Relaxed surfaces of Lu2MnVC3 (Cm)

Miller indices refer to the conventional cell with roughly a = 11.0 Å, b = 3.2 Å, c = 5.4 Å, beta = 112.4°. A slab's termination, or an adsorbate's site, needn't be the most stable one. Unless it was free, the lattice is the bulk crystal's, which may come from another functional.

A (31-1) slab (30 C, 20 Lu, 10 Mn and 10 V atoms), relaxed in PBEsol with the first 14 atoms held:
70
Lattice="6.1977 0 0 2.2973 11.905 0 0 0 25.4582" pbc="T T F"
V 3.301 4.301 12.35
V 7.549 10.254 12.35
Lu 1.509 0.321 12.704
Lu 4.604 1.617 12.711
C 2.436 2.554 12.742
C 5.225 3.96 12.734
C 1.661 5.376 12.681
Lu 5.757 6.274 12.704
Lu 2.654 7.57 12.711
C 6.684 8.507 12.742
C 3.274 9.912 12.734
C 5.908 11.328 12.681
Mn 0.853 3.646 13.108
Mn 5.1 9.598 13.108
V 0.683 2.289 7.817
V 4.93 8.242 7.817
Lu 3.256 4.315 7.942
Lu 7.504 10.267 7.942
C 6.047 0.596 8.016
C 2.647 2.039 7.987
C 5.307 3.367 8.03
Lu 6.296 5.643 8.047
C 4.097 6.549 8.016
C 6.895 7.992 7.987
C 3.357 9.319 8.03
Lu 4.346 11.596 8.047
Mn 4.444 1.67 8.45
Mn 2.494 7.623 8.45
V 6.09 0.342 9.989
V 4.139 6.294 9.989
C 4.43 1.419 10.334
Lu 2.324 2.326 10.334
C 2.48 7.371 10.334
Lu 6.572 8.278 10.334
Lu 5.442 3.601 10.381
C 3.266 4.534 10.353
C 6.049 5.943 10.364
Lu 3.492 9.554 10.381
C 7.514 10.486 10.353
C 4.099 11.896 10.364
Mn 1.686 5.63 10.715
Mn 5.933 11.582 10.715
V 2.468 2.319 14.747
V 6.716 8.272 14.747
C 1.63 0.574 15.082
C 4.383 1.99 15.116
C 0.827 3.399 15.051
Lu 4.92 4.307 15.05
Lu 1.831 5.58 15.058
C 5.877 6.527 15.082
C 2.432 7.942 15.116
C 5.075 9.352 15.051
Lu 2.97 10.26 15.05
Lu 6.078 11.532 15.058
Mn 6.202 1.634 15.446
Mn 4.252 7.587 15.446
V 1.712 0.368 17.056
V 5.959 6.32 17.056
C 6.221 1.413 17.397
Lu 4.124 2.293 17.44
Lu 0.94 3.585 17.397
C 5.041 4.615 17.429
Mn 3.512 5.682 17.369
C 4.27 7.366 17.397
Lu 2.174 8.246 17.44
Lu 5.187 9.538 17.397
C 3.091 10.567 17.429
Mn 7.76 11.634 17.369
C 1.664 5.895 17.482
C 5.911 11.848 17.482

A (001) slab (18 C, 12 Lu, 6 Mn and 6 V atoms), relaxed in PBEsol with the first 14 atoms held:
42
Lattice="3.2 0 0 0 11.0334 0 0 0 28.3359" pbc="T T F"
V 0 5.34 12.563
V 1.6 10.857 12.563
C 0 0.983 12.788
C 1.6 6.499 12.788
Lu 1.6 2.714 13.327
Lu 0 8.23 13.327
C 0 4.228 14.214
C 1.6 9.745 14.214
Lu 0 0.324 15.056
Lu 1.6 5.841 15.056
C 1.6 2.065 15.519
C 0 7.581 15.519
Mn 0 3.161 15.773
Mn 1.6 8.678 15.773
V 0 3.228 7.714
V 1.6 8.745 7.714
C 1.6 4.331 7.806
C 0 9.848 7.806
Lu 1.6 0.604 8.37
Lu 0 6.121 8.37
C 0 2.136 9.246
C 1.6 7.653 9.246
Lu 1.6 3.713 10.15
Lu 0 9.229 10.15
C 0 5.465 10.576
C 1.6 10.982 10.576
Mn 0 1.029 10.845
Mn 1.6 6.546 10.845
V 1.6 1.936 17.49
V 0 7.453 17.49
C 0 3.086 17.747
C 1.6 8.603 17.747
Lu 1.6 4.817 18.228
Lu 0 10.334 18.228
C 1.6 0.838 19.157
C 0 6.354 19.157
Lu 0 2.424 20.022
Lu 1.6 7.941 20.022
C 1.6 4.242 20.559
Mn 0 5.245 20.585
C 0 9.759 20.559
Mn 1.6 10.762 20.585

A (20-1) slab (12 C, 8 Lu, 4 Mn and 4 V atoms, net moment 0.1 μB), relaxed in PBEsol with the first 14 atoms held:
28
Lattice="3.2 0 0 -1.6 5.9876 0 0 0 32.4593" pbc="T T F"
Lu 1.6 3.174 12.174
C 1.6 0.931 12.911
V 0 1.398 13.995
C 0 3.389 13.981
Mn 0 5.279 13.982
C 1.6 5.688 15.03
Lu 1.6 3.512 15.732
Lu 1.6 0.301 16.728
C 0 4.044 17.465
C 0 0.516 18.535
Mn 0 2.405 18.535
V 1.6 4.512 18.549
C 1.6 2.814 19.584
Lu 1.6 0.639 20.285
Lu 0 0.192 7.867
C 1.6 3.835 8.387
V 0 4.223 9.331
C 1.6 0.257 9.435
Mn 1.6 2.211 9.43
C 0 2.572 10.45
Lu 0 0.405 11.2
Lu 0 3.422 21.27
C 0 1.167 22.037
V 1.6 1.636 23.09
C 1.6 3.626 23.1
Mn 1.6 5.561 23.179
C 0 5.903 24.036
Lu 0 3.689 24.651

A (201) slab (12 C, 8 Lu, 4 Mn and 4 V atoms, net moment 2.9 μB), relaxed in PBEsol with the first 12 atoms held:
28
Lattice="3.2 0 0 1.6 9.1109 0 0 0 26.3242" pbc="T T F"
C 1.6 3.335 10.994
Lu 3.2 1.622 11.549
C 3.2 8.92 11.716
Lu 1.6 7.167 11.793
C 3.2 5.421 12.28
V 1.6 4.325 12.719
Mn 3.2 8.87 13.606
C 1.6 7.811 13.987
Lu 3.2 6.098 14.542
C 1.6 4.286 14.709
Lu 3.2 2.533 14.786
C 1.6 0.786 15.272
Mn 1.6 8.945 7.767
C 3.2 7.941 7.889
Lu 1.6 6.233 8.539
Lu 1.6 2.753 8.764
C 3.2 4.524 8.805
C 3.2 1.001 9.253
V 3.2 8.958 9.738
Mn 3.2 4.372 10.624
V 1.6 8.8 15.721
Mn 1.6 4.247 16.597
C 3.2 3.17 16.987
Lu 1.6 1.425 17.561
C 1.6 8.722 17.613
Lu 3.2 7.075 17.886
C 1.6 5.295 18.378
V 3.2 4.209 18.583
